Relaxed structures: I4/mcm CuAl2(101) on Cmcm HfGe2(001)

5 cells of CuAl2(101) on 4 of HfGe2(001), with [10-1] along [100]; the film is strained by −0.2% and −1.5% in the plane and +1.2% along its normal. The learned potential PET-MAD placed the film on the substrate, for up to three pairs of terminations. DFT then relaxed up to 6 Å on each side of the interface, with the rest of the substrate held and the rest of the film rigid, and the same atoms of each slab alone.

The interface (70 Al, 35 Cu, 56 Ge and 28 Hf atoms), relaxed in r2SCAN+rVV10:
189
Lattice="7.5595 0 0 3.7797 14.9379 0 0 0 38.4" pbc="T T F"
Ge 3.784 6.939 6.603
Ge 7.564 6.939 6.603
Ge 5.674 14.408 6.603
Ge 9.454 14.408 6.603
Ge 1.897 3.709 6.725
Ge 5.677 3.709 6.725
Ge 3.787 11.178 6.725
Ge 7.567 11.178 6.725
Hf 3.781 1.534 6.951
Hf 7.56 1.534 6.951
Hf 5.67 9.003 6.951
Hf 9.45 9.003 6.951
Ge 3.785 3.776 8.519
Ge 7.564 3.776 8.519
Ge 5.675 11.244 8.519
Ge 9.454 11.244 8.519
Hf 1.892 5.936 8.562
Hf 5.672 5.936 8.562
Hf 3.782 13.404 8.562
Hf 7.561 13.404 8.562
Ge 1.89 0.824 8.735
Ge 5.67 0.824 8.735
Ge 3.78 8.293 8.735
Ge 7.56 8.293 8.735
Ge 1.893 3.758 10.507
Ge 5.673 3.758 10.507
Ge 3.781 6.529 10.539
Ge 7.561 6.529 10.539
Ge 3.783 11.227 10.507
Ge 7.563 11.227 10.507
Ge 5.671 13.998 10.539
Ge 9.45 13.998 10.539
Hf 3.78 1.617 10.56
Hf 7.559 1.617 10.56
Hf 5.67 9.086 10.56
Hf 9.449 9.086 10.56
Ge 1.89 0.885 12.402
Ge 5.67 0.885 12.402
Ge 3.78 3.739 12.402
Ge 7.559 3.739 12.402
Hf 1.89 5.888 12.402
Hf 5.67 5.888 12.402
Ge 3.78 8.354 12.402
Ge 7.559 8.354 12.402
Ge 5.67 11.208 12.402
Ge 9.449 11.208 12.402
Hf 3.78 13.357 12.402
Hf 7.559 13.357 12.402
Hf 3.79 1.583 14.228
Hf 7.552 1.579 14.241
Hf 5.679 9.066 14.24
Hf 9.447 9.073 14.24
Ge 1.895 3.739 14.304
Ge 5.644 3.739 14.289
Ge 3.784 6.549 14.267
Ge 7.557 6.534 14.267
Ge 3.774 11.224 14.338
Ge 7.579 11.225 14.321
Ge 5.671 13.999 14.294
Ge 9.444 14.017 14.31
Ge 3.791 8.316 16.048
Ge 1.945 0.835 16.058
Ge 5.628 0.857 16.111
Ge 7.5 3.748 16.141
Ge 7.56 8.264 16.068
Ge 3.786 3.765 16.212
Hf 1.889 5.89 16.162
Hf 5.665 5.884 16.162
Ge 5.701 11.223 16.212
Ge 9.435 11.231 16.238
Hf 3.772 13.365 16.234
Hf 7.564 13.389 16.229
Hf 7.601 1.491 17.751
Hf 5.697 8.938 17.812
Hf 9.449 8.944 17.786
Hf 3.742 1.613 17.93
Ge 1.761 3.641 17.982
Ge 3.867 10.973 18.126
Ge 5.735 3.654 18.176
Ge 7.64 6.668 18.174
Ge 3.765 6.82 18.166
Ge 7.545 11.026 18.225
Ge 5.581 14.341 18.229
Ge 9.453 14.275 18.268
Al 6.594 12.721 19.905
Al 6.06 1.319 20.033
Al 6.002 7.234 20.026
Cu 7.646 9.165 20.018
Cu 7.714 3.244 20.061
Al 2.809 3.98 20.118
Al 9.753 10.571 20.057
Cu 3.98 12.355 20.108
Cu 3.907 0.057 20.165
Al 1.622 1.198 20.306
Al 9.261 7.246 20.313
Cu 3.857 6.12 20.428
Al 5.344 10.153 20.493
Al 5.472 4.155 20.745
Al 9.269 13.142 20.755
Al 3.937 2.121 21.741
Al 7.875 5.302 21.666
Al 4.079 14.273 21.769
Al 3.976 8.227 21.853
Al 7.724 11.108 21.871
Cu 9.223 9.16 22.031
Cu 1.632 3.147 22.095
Cu 5.446 12.111 22.068
Cu 5.46 0.211 22.164
Cu 5.481 6.182 22.156
Al 6.977 8.201 22.412
Al 6.925 14.148 22.413
Al 6.909 2.275 22.454
Al 3.18 11.181 22.477
Al 3.124 5.205 22.593
Al 1.682 1.123 23.632
Al 9.243 7.154 23.648
Al 5.469 10.065 23.629
Al 5.465 4.136 23.681
Al 9.258 13.086 23.659
Cu 6.943 0.192 24.01
Cu 3.136 3.145 23.995
Cu 6.96 6.173 23.989
Cu 3.137 9.151 24.009
Cu 6.923 12.129 23.995
Al 4.597 1.118 24.337
Al 8.387 4.123 24.311
Al 8.399 10.074 24.348
Al 4.614 13.086 24.295
Al 4.614 7.107 24.366
Al 6.937 2.204 25.545
Al 3.157 5.192 25.545
Al 6.937 8.179 25.545
Al 3.157 11.167 25.545
Al 6.937 14.154 25.545
Cu 0.837 0.163 25.873
Cu 4.616 3.151 25.873
Cu 8.396 6.138 25.873
Cu 4.616 9.126 25.873
Cu 8.396 12.113 25.873
Al 2.293 2.209 26.204
Al 6.073 5.196 26.204
Al 2.293 8.184 26.204
Al 6.073 11.171 26.204
Al 9.853 14.159 26.204
Al 4.644 1.144 27.43
Al 8.423 4.131 27.43
Al 4.644 7.119 27.43
Al 8.423 10.106 27.43
Al 4.644 13.094 27.43
Cu 2.333 0.182 27.744
Cu 6.112 3.169 27.744
Cu 2.333 6.157 27.744
Cu 6.112 9.145 27.744
Cu 9.892 12.132 27.744
Al 7.571 1.139 28.103
Al 3.791 4.126 28.103
Al 7.571 7.114 28.103
Al 3.791 10.101 28.103
Al 7.571 13.089 28.103
Al 2.332 2.183 29.282
Al 6.112 5.17 29.282
Al 2.332 8.158 29.282
Al 6.112 11.145 29.282
Al 9.891 14.133 29.282
Cu 3.849 0.192 29.634
Cu 7.628 3.18 29.634
Cu 3.849 6.168 29.634
Cu 7.628 9.155 29.634
Cu 3.849 12.143 29.634
Al 5.356 2.208 29.988
Al 1.576 5.196 29.988
Al 5.356 8.183 29.988
Al 9.136 11.171 29.988
Al 5.356 14.158 29.988
Al 7.715 1.225 31.23
Al 3.935 4.213 31.23
Al 7.715 7.2 31.23
Al 3.935 10.188 31.23
Al 7.715 13.176 31.23
Cu 5.431 0.2 31.579
Cu 1.651 3.187 31.579
Cu 5.431 6.175 31.579
Cu 9.211 9.162 31.579
Cu 5.431 12.15 31.579
Al 3.342 1.484 31.771
Al 7.122 4.472 31.771
Al 3.342 7.459 31.771
Al 7.122 10.447 31.771
Al 10.902 13.434 31.771

The strained slab of I4/mcm CuAl2(101) alone (70 Al and 35 Cu atoms), relaxed in r2SCAN+rVV10:
105
Lattice="7.5595 0 0 3.7797 14.9379 0 0 0 25.6" pbc="T T F"
Al 6.086 1.455 6.852
Al 2.307 4.442 6.852
Al 6.088 7.429 6.853
Al 9.866 10.418 6.852
Al 6.087 13.404 6.852
Cu 3.987 0.196 7.125
Cu 7.767 3.183 7.125
Cu 3.987 6.171 7.125
Cu 7.767 9.159 7.125
Cu 3.987 12.146 7.125
Al 1.706 1.199 7.495
Al 5.486 4.187 7.495
Al 9.265 7.175 7.495
Al 5.486 10.162 7.495
Al 9.265 13.15 7.495
Al 4.047 2.221 8.686
Al 7.827 5.208 8.686
Al 4.048 8.196 8.686
Al 7.827 11.184 8.686
Al 4.047 14.171 8.686
Cu 5.535 0.191 9.051
Cu 1.755 3.179 9.051
Cu 5.534 6.166 9.051
Cu 9.314 9.154 9.051
Cu 5.535 12.141 9.051
Al 7.026 2.211 9.37
Al 3.246 5.199 9.37
Al 7.026 8.187 9.371
Al 3.246 11.174 9.37
Al 7.026 14.162 9.37
Al 1.759 1.141 10.571
Al 5.538 4.128 10.571
Al 9.318 7.116 10.571
Al 5.538 10.103 10.571
Al 9.318 13.091 10.571
Cu 7.01 0.187 10.936
Cu 3.23 3.175 10.936
Cu 7.01 6.162 10.936
Cu 3.23 9.15 10.936
Cu 7.01 12.138 10.936
Al 4.675 1.117 11.246
Al 8.455 4.105 11.246
Al 4.675 7.092 11.247
Al 8.455 10.08 11.246
Al 4.675 13.067 11.247
Al 7.008 2.205 12.474
Al 3.228 5.192 12.474
Al 7.008 8.18 12.474
Al 3.228 11.168 12.474
Al 7.008 14.155 12.474
Cu 0.908 0.164 12.802
Cu 4.687 3.151 12.802
Cu 8.467 6.139 12.802
Cu 4.687 9.127 12.802
Cu 8.467 12.114 12.802
Al 2.364 2.21 13.133
Al 6.144 5.197 13.133
Al 2.364 8.185 13.133
Al 6.144 11.172 13.133
Al 9.924 14.16 13.133
Al 4.715 1.144 14.358
Al 8.494 4.132 14.358
Al 4.715 7.12 14.358
Al 8.494 10.107 14.358
Al 4.715 13.095 14.358
Cu 2.404 0.183 14.673
Cu 6.183 3.17 14.673
Cu 2.404 6.158 14.673
Cu 6.183 9.146 14.673
Cu 9.963 12.133 14.673
Al 7.642 1.139 15.032
Al 3.862 4.127 15.032
Al 7.642 7.114 15.032
Al 3.862 10.102 15.032
Al 7.642 13.09 15.032
Al 2.403 2.183 16.211
Al 6.183 5.171 16.211
Al 2.403 8.159 16.211
Al 6.183 11.146 16.211
Al 9.962 14.134 16.211
Cu 3.92 0.193 16.563
Cu 7.699 3.181 16.563
Cu 3.92 6.168 16.563
Cu 7.699 9.156 16.563
Cu 3.92 12.143 16.563
Al 5.427 2.209 16.917
Al 1.647 5.197 16.917
Al 5.427 8.184 16.917
Al 9.207 11.172 16.917
Al 5.427 14.159 16.917
Al 7.786 1.226 18.159
Al 4.006 4.214 18.159
Al 7.786 7.201 18.159
Al 4.006 10.189 18.159
Al 7.786 13.177 18.159
Cu 5.502 0.201 18.508
Cu 1.722 3.188 18.508
Cu 5.502 6.176 18.508
Cu 9.282 9.163 18.508
Cu 5.502 12.151 18.508
Al 3.413 1.485 18.7
Al 7.193 4.473 18.7
Al 3.413 7.46 18.7
Al 7.193 10.448 18.7
Al 3.413 13.435 18.7
